Relaxed structures: P213 CoSi(100) on Cmc21 WP2(010)

5 cells of CoSi(100) on 6 of WP2(010), with [02-1] along [100]; the film is strained by +1.6% and −2.8% in the plane and +0.7% along its normal. The learned potential PET-MAD placed the film on the substrate, for up to three pairs of terminations. DFT then relaxed up to 6 Å on each side of the interface, with the rest of the substrate held and the rest of the film rigid, and the same atoms of each slab alone.

The interface (60 Co, 72 P, 60 Si and 36 W atoms), relaxed in r2SCAN+rVV10:
228
Lattice="9.5147 0 0 0 9.9445 0 0 0 43.2" pbc="T T F"
P 1.59 3.789 7.082
P 4.761 3.789 7.082
P 7.933 3.789 7.082
P 1.59 8.761 7.082
P 4.761 8.761 7.082
P 7.933 8.761 7.082
P 1.59 0.565 8.45
P 4.761 0.565 8.45
P 7.933 0.565 8.45
W 0.004 2.5 8.491
W 3.175 2.5 8.491
W 6.347 2.5 8.491
P 1.59 5.537 8.45
P 4.761 5.537 8.45
P 7.933 5.537 8.45
W 0.004 7.472 8.491
W 3.175 7.472 8.491
W 6.347 7.472 8.491
P 1.59 3.082 10.226
P 4.761 3.082 10.226
P 7.933 3.082 10.226
P 1.59 8.055 10.226
P 4.761 8.055 10.226
P 7.933 8.055 10.226
W 0.003 -0.001 10.388
W 3.175 -0.001 10.388
W 6.347 -0.001 10.388
W 0.003 4.971 10.388
W 3.175 4.971 10.388
W 6.347 4.971 10.388
P 1.588 1.459 11.624
P 4.76 1.459 11.624
P 7.931 1.459 11.624
P 1.588 6.431 11.624
P 4.76 6.431 11.624
P 7.931 6.431 11.624
P 0 3.981 12.716
P 3.172 3.981 12.716
P 6.343 3.981 12.716
P 0 8.953 12.716
P 3.172 8.953 12.716
P 6.343 8.953 12.716
W 1.586 2.482 13.914
W 4.757 2.482 13.914
W 7.929 2.482 13.914
W 1.586 7.455 13.914
W 4.757 7.455 13.914
W 7.929 7.455 13.914
P 0 0.583 14.179
P 3.172 0.583 14.179
P 6.343 0.583 14.179
P 0 5.555 14.179
P 3.172 5.555 14.179
P 6.343 5.555 14.179
P 0 3.069 15.729
P 3.172 3.069 15.729
P 6.343 3.069 15.729
P 0 8.041 15.729
P 3.172 8.041 15.729
P 6.343 8.041 15.729
W 1.586 4.968 15.994
W 4.757 4.968 15.994
W 7.929 4.968 15.994
W 1.586 9.941 15.994
W 4.757 9.941 15.994
W 7.929 9.941 15.994
P 0 1.495 17.192
P 3.172 1.495 17.192
P 6.343 1.495 17.192
P 0 6.467 17.192
P 3.172 6.467 17.192
P 6.343 6.467 17.192
P 7.928 3.937 18.266
P 1.598 3.956 18.285
P 4.759 3.963 18.288
P 1.583 8.93 18.273
P 4.769 8.935 18.277
P 7.929 8.902 18.271
W 0.014 2.468 19.506
W 3.183 2.483 19.526
W 6.343 2.465 19.494
W 0.002 7.432 19.512
W 6.35 7.431 19.507
W 3.172 7.464 19.495
P 1.598 0.583 19.706
P 4.774 0.583 19.734
P 7.913 0.551 19.701
P 4.739 5.547 19.75
P 7.917 5.53 19.707
P 1.623 5.553 19.719
P 7.939 3.043 21.319
P 1.634 8.124 21.339
P 4.736 8.072 21.308
P 4.743 3.099 21.385
P 1.629 3.156 21.385
W 9.5 4.945 21.439
P 7.934 7.97 21.386
W 0.001 9.909 21.442
W 6.344 4.915 21.512
W 6.348 9.902 21.481
W 3.204 0.037 21.557
W 3.209 5.014 21.587
P 1.501 1.393 22.614
P 1.446 6.435 22.604
P 7.929 1.373 22.66
P 4.899 6.5 22.716
P 4.882 1.456 22.776
P 7.895 6.228 22.803
Si 6.236 3.87 24.145
Co 0.008 6.078 24.244
Co 1.875 0.132 24.328
Co 5.726 8.042 24.323
Si 4.117 9.66 24.267
Co 3.861 4.122 24.394
Si 2.426 5.792 24.509
Si 7.993 7.969 24.498
Si 0.383 1.954 24.573
Co 7.711 2.06 24.599
Co 5.133 1.895 24.969
Si 6.599 0.113 25.115
Si 0.926 8.12 25.134
Si 2.855 2.195 25.153
Si 8.54 4.12 25.165
Si 4.786 6.124 25.163
Co 1.332 3.912 25.324
Co 7.142 5.918 25.262
Co 3.233 7.834 25.331
Co 8.958 9.846 25.335
Co 3.432 0.354 26.461
Co 5.364 4.275 26.456
Co 1.496 6.311 26.537
Si 1.193 0.525 26.612
Si 6.832 2.5 26.615
Si 3.101 4.481 26.611
Si 8.784 6.512 26.618
Co 7.206 8.302 26.601
Si 4.968 8.488 26.582
Co 9.132 2.334 26.659
Si 8.174 0.279 27.44
Si 4.397 2.265 27.36
Si 0.579 4.265 27.439
Si 6.281 6.231 27.406
Si 2.478 8.227 27.43
Co 5.843 0.513 27.458
Co 2.077 2.494 27.469
Co 7.755 4.486 27.472
Co 3.964 6.447 27.466
Co 0.165 8.458 27.477
Co 3.811 4.048 28.74
Co 9.507 6.047 28.749
Co 5.69 8.032 28.742
Co 1.905 0.081 28.752
Si 0.347 1.876 28.828
Co 7.586 2.071 28.755
Si 6.047 3.869 28.799
Si 2.249 5.854 28.81
Si 7.949 7.847 28.814
Si 4.145 9.835 28.794
Si 6.638 0.136 29.622
Si 2.833 2.125 29.622
Si 8.541 4.114 29.622
Si 4.736 6.103 29.622
Si 0.93 8.092 29.622
Co 5.162 1.902 29.665
Co 1.357 3.891 29.665
Co 7.066 5.88 29.665
Co 3.26 7.869 29.665
Co 8.968 9.858 29.665
Co 3.415 0.343 30.948
Co 9.124 2.331 30.948
Co 5.318 4.32 30.948
Co 1.512 6.309 30.948
Co 7.221 8.298 30.948
Si 1.161 0.522 31.01
Si 6.87 2.51 31.01
Si 3.064 4.499 31.01
Si 8.773 6.488 31.01
Si 4.967 8.477 31.01
Si 8.189 0.267 31.815
Si 4.383 2.256 31.815
Si 0.578 4.245 31.815
Si 6.286 6.234 31.815
Si 2.48 8.223 31.815
Co 5.862 0.496 31.856
Co 2.057 2.485 31.856
Co 7.765 4.473 31.856
Co 3.959 6.462 31.856
Co 0.154 8.451 31.856
Co 1.893 0.057 33.111
Co 7.602 2.046 33.111
Co 3.796 4.035 33.111
Co 9.505 6.024 33.111
Co 5.699 8.013 33.111
Si 0.349 1.868 33.204
Si 6.058 3.857 33.204
Si 2.252 5.846 33.204
Si 7.961 7.834 33.204
Si 4.155 9.823 33.204
Si 6.633 0.138 34.016
Co 5.155 1.91 34
Si 2.827 2.127 34.016
Co 1.349 3.899 34
Si 8.536 4.116 34.016
Co 7.058 5.888 34
Si 4.73 6.105 34.016
Co 3.252 7.877 34
Si 0.924 8.094 34.016
Co 8.961 9.866 34
Co 3.39 0.304 35.282
Co 9.099 2.293 35.282
Co 5.293 4.282 35.282
Co 1.487 6.271 35.282
Co 7.196 8.26 35.282
Si 1.134 0.508 35.551
Si 6.843 2.497 35.551
Si 3.037 4.486 35.551
Si 8.746 6.475 35.551
Si 4.94 8.463 35.551
Co 5.866 0.527 36.1
Co 2.06 2.515 36.1
Co 7.769 4.504 36.1
Co 3.963 6.493 36.1
Co 0.157 8.482 36.1
Si 8.126 0.27 36.167
Si 4.321 2.259 36.167
Si 0.515 4.248 36.167
Si 6.224 6.237 36.167
Si 2.418 8.226 36.167

The strained slab of P213 CoSi(100) alone (60 Co and 60 Si atoms), relaxed in r2SCAN+rVV10:
120
Lattice="9.5147 0 0 0 9.9445 0 0 0 25.6" pbc="T T F"
Si 0.453 1.769 6.935
Si 6.161 3.758 6.935
Si 2.355 5.747 6.935
Si 8.064 7.735 6.935
Si 4.258 9.724 6.935
Co 1.992 0.061 6.987
Co 7.701 2.05 6.987
Co 3.895 4.038 6.987
Co 0.089 6.027 6.987
Co 5.798 8.016 6.987
Si 6.69 0.093 7.567
Si 2.885 2.082 7.567
Si 8.594 4.071 7.567
Si 4.788 6.06 7.567
Si 0.982 8.049 7.567
Co 5.188 1.825 7.777
Co 1.383 3.814 7.777
Co 7.091 5.803 7.777
Co 3.285 7.791 7.777
Co 8.994 9.78 7.777
Co 3.482 0.297 9.064
Si 1.217 0.49 9.091
Co 9.191 2.285 9.064
Si 6.926 2.479 9.091
Co 5.386 4.274 9.064
Si 3.12 4.468 9.091
Co 1.58 6.263 9.064
Si 8.829 6.457 9.091
Co 7.288 8.252 9.064
Si 5.023 8.446 9.091
Si 8.225 0.243 9.9
Si 4.419 2.232 9.9
Si 0.613 4.221 9.9
Si 6.322 6.21 9.9
Si 2.516 8.199 9.9
Co 5.9 0.467 9.954
Co 2.094 2.456 9.954
Co 7.803 4.445 9.954
Co 3.997 6.434 9.954
Co 0.191 8.422 9.954
Co 1.93 0.045 11.24
Co 7.638 2.034 11.24
Co 3.833 4.023 11.239
Co 0.027 6.012 11.24
Co 5.735 8.001 11.24
Si 0.378 1.843 11.297
Si 6.087 3.832 11.297
Si 2.281 5.821 11.297
Si 7.99 7.81 11.297
Si 4.184 9.799 11.297
Si 6.676 0.103 12.11
Si 2.87 2.092 12.11
Si 8.579 4.08 12.11
Si 4.773 6.069 12.11
Si 0.967 8.058 12.11
Co 5.2 1.869 12.154
Co 1.394 3.857 12.154
Co 7.103 5.846 12.154
Co 3.297 7.835 12.154
Co 9.006 9.824 12.154
Co 3.453 0.309 13.437
Co 9.161 2.298 13.437
Co 5.355 4.287 13.437
Co 1.55 6.276 13.437
Co 7.258 8.264 13.437
Si 1.199 0.488 13.498
Si 6.907 2.477 13.498
Si 3.102 4.466 13.498
Si 8.81 6.455 13.498
Si 5.005 8.444 13.498
Si 8.227 0.233 14.304
Co 5.9 0.462 14.344
Si 4.421 2.222 14.304
Co 2.094 2.451 14.344
Si 0.615 4.211 14.304
Co 7.803 4.44 14.344
Si 6.324 6.2 14.304
Co 3.997 6.429 14.344
Si 2.518 8.189 14.304
Co 0.191 8.418 14.344
Co 1.931 0.023 15.6
Co 7.639 2.012 15.6
Co 3.834 4.001 15.6
Co 0.028 5.99 15.6
Co 5.737 7.979 15.6
Si 0.387 1.834 15.692
Si 6.096 3.823 15.692
Si 2.29 5.812 15.692
Si 7.999 7.801 15.692
Si 4.193 9.79 15.692
Si 6.671 0.104 16.504
Co 5.192 1.876 16.489
Si 2.865 2.093 16.504
Co 1.386 3.865 16.489
Si 8.574 4.082 16.504
Co 7.095 5.854 16.489
Si 4.768 6.071 16.504
Co 3.289 7.843 16.489
Si 0.962 8.06 16.504
Co 8.998 9.832 16.489
Co 3.428 0.271 17.77
Co 9.136 2.259 17.77
Co 5.331 4.248 17.77
Co 1.525 6.237 17.77
Co 7.234 8.226 17.77
Si 1.172 0.474 18.04
Si 6.881 2.463 18.04
Si 3.075 4.452 18.04
Si 8.784 6.441 18.04
Si 4.978 8.43 18.04
Co 5.904 0.493 18.588
Co 2.098 2.482 18.588
Co 7.807 4.471 18.588
Co 4.001 6.46 18.588
Co 0.195 8.449 18.588
Si 8.164 0.237 18.656
Si 4.358 2.225 18.656
Si 0.552 4.214 18.656
Si 6.261 6.203 18.656
Si 2.455 8.192 18.656
